Relaxed surfaces of NaCoMnO4 (Pmmn)

Miller indices refer to the conventional cell with roughly a = 5.6 Å, b = 11.1 Å, c = 4.9 Å. A slab's termination, or an adsorbate's site, needn't be the most stable one. Unless it was free, the lattice is the bulk crystal's, which may come from another functional.

A (010) slab (8 Co, 8 Mn, 8 Na and 32 O atoms), relaxed in r2SCAN with the first 20 atoms held:
56
Lattice="4.8433 0 0 0 11.306 0 0 0 25.9635" pbc="T T F"
O 4.032 0.008 11.197
O 1.608 1.413 11.173
O 4.032 2.818 11.197
O 1.646 4.24 11.203
O 4.032 5.661 11.197
O 1.608 7.066 11.173
O 4.032 8.471 11.197
O 1.646 9.893 11.203
Na 0.116 1.413 12.982
Na 3.209 4.24 12.982
Na 0.116 7.066 12.982
Na 3.209 9.893 12.982
O 4.032 0.008 14.767
O 1.608 1.413 14.791
O 4.032 2.818 14.767
O 1.646 4.24 14.761
O 4.032 5.661 14.767
O 1.608 7.066 14.791
O 4.032 8.471 14.767
O 1.646 9.893 14.761
Na 1.514 1.413 7.687
Na 1.514 7.066 7.687
O 3.202 1.413 9.169
O 0.812 2.829 9.208
O 3.221 4.24 9.217
O 0.812 5.65 9.208
O 3.202 7.066 9.169
O 0.812 8.482 9.208
O 3.221 9.893 9.217
O 0.812 11.303 9.208
Co 4.835 1.413 10.179
Mn 2.427 2.833 10.203
Co 0.003 4.24 10.198
Mn 2.427 5.646 10.203
Co 4.835 7.066 10.179
Mn 2.427 8.486 10.203
Co 0.003 9.893 10.198
Mn 2.427 11.299 10.203
Co 0.009 4.24 15.712
Co 0.009 9.893 15.712
Mn 2.421 0.012 15.779
Co 4.833 1.413 15.797
Mn 2.421 2.814 15.779
Mn 2.421 5.665 15.779
Co 4.833 7.066 15.797
Mn 2.421 8.467 15.779
O 3.212 1.413 16.78
O 0.804 2.844 16.752
O 3.234 4.24 16.763
O 0.804 5.636 16.752
O 3.212 7.066 16.78
O 0.804 8.497 16.752
O 3.234 9.893 16.763
O 0.804 11.289 16.752
Na 0.018 4.24 18.297
Na 0.018 9.893 18.297

A (010) slab (8 Co, 8 Mn, 8 Na and 32 O atoms), relaxed in r2SCAN:
56
Lattice="4.8433 0 0 0 11.306 0 0 0 25.9635" pbc="T T F"
Na 4.122 0.029 7.713
Na 1.557 6.931 7.684
O 3.24 1.355 9.198
O 0.828 2.77 9.227
O 3.243 4.194 9.22
O 0.837 5.595 9.22
O 3.23 7.013 9.165
O 0.839 8.427 9.181
O 3.254 9.86 9.187
O 0.847 11.254 9.214
Co 0.029 1.372 10.196
Mn 2.436 2.78 10.172
Co 0.027 4.181 10.2
Mn 2.454 5.587 10.21
Co 0.017 7.013 10.173
Mn 2.449 8.429 10.19
Co 0.035 9.838 10.2
Mn 2.439 11.269 10.224
O 1.643 1.362 11.199
O 4.059 2.773 11.196
O 1.668 4.185 11.198
O 4.059 5.614 11.199
O 1.636 7.033 11.172
O 4.052 8.427 11.18
O 1.665 9.832 11.193
O 4.057 11.244 11.2
Na 0.129 1.369 12.989
Na 3.24 4.171 12.973
Na 0.129 7.022 12.975
Na 3.24 9.824 12.991
O 1.636 1.38 14.791
O 4.052 2.774 14.784
O 1.665 4.179 14.771
O 4.057 5.591 14.763
O 1.643 7.015 14.765
O 4.059 8.426 14.767
O 1.668 9.838 14.766
O 4.059 11.267 14.764
Mn 2.439 5.616 15.74
Co 0.017 1.36 15.79
Mn 2.449 2.776 15.774
Co 0.035 4.185 15.764
Co 0.029 7.025 15.767
Mn 2.436 8.433 15.792
Co 0.027 9.834 15.763
Mn 2.454 11.24 15.754
O 0.847 5.601 16.75
O 0.828 8.423 16.736
O 3.243 9.847 16.743
O 0.837 11.248 16.744
O 3.23 1.36 16.798
O 0.839 2.774 16.783
O 3.254 4.207 16.776
O 3.24 7.008 16.766
Na 1.557 1.278 18.28
Na 4.122 5.682 18.25

A (010) slab (8 Co, 8 Mn, 8 Na and 32 O atoms, net moment 1.7 μB), relaxed in r2SCAN with the first 20 atoms held:
56
Lattice="4.8433 0 0 0 11.306 0 0 0 24.1845" pbc="T T F"
Mn 2.422 0 10.196
Co 4.834 1.413 10.167
Mn 2.422 2.827 10.196
Co 0.009 4.24 10.224
Mn 2.422 5.653 10.196
Co 4.834 7.066 10.167
Mn 2.422 8.48 10.196
Co 0.009 9.893 10.224
O 4.032 0.008 11.197
O 1.608 1.413 11.173
O 4.032 2.818 11.197
O 1.646 4.24 11.203
O 4.032 5.661 11.197
O 1.608 7.066 11.173
O 4.032 8.471 11.197
O 1.646 9.893 11.203
Na 0.116 1.413 12.982
Na 3.209 4.24 12.982
Na 0.116 7.066 12.982
Na 3.209 9.893 12.982
Na 4.689 4.24 7.533
Na 4.689 9.893 7.533
Na 1.667 1.413 7.565
Na 1.667 7.066 7.565
O 3.21 1.413 9.167
O 0.805 2.833 9.166
O 3.229 4.24 9.202
O 0.805 5.646 9.166
O 3.21 7.066 9.167
O 0.805 8.486 9.166
O 3.229 9.893 9.202
O 0.805 11.299 9.166
O 4.061 0.003 14.695
O 1.631 1.414 14.711
O 4.057 2.828 14.699
O 1.641 4.24 14.706
O 4.057 5.652 14.699
O 1.631 7.065 14.711
O 4.061 8.476 14.695
O 1.645 9.893 14.693
Mn 2.432 0.005 15.729
Co 0.014 1.41 15.728
Mn 2.438 2.814 15.734
Co 0.025 4.24 15.703
Mn 2.438 5.666 15.734
Co 0.014 7.069 15.728
Mn 2.432 8.474 15.729
Co 0.027 9.893 15.697
O 0.806 2.84 16.627
O 3.261 4.24 16.642
O 0.806 5.64 16.627
O 0.807 8.492 16.637
O 3.253 9.893 16.644
O 0.807 11.293 16.637
O 3.234 1.412 16.67
O 3.234 7.068 16.67
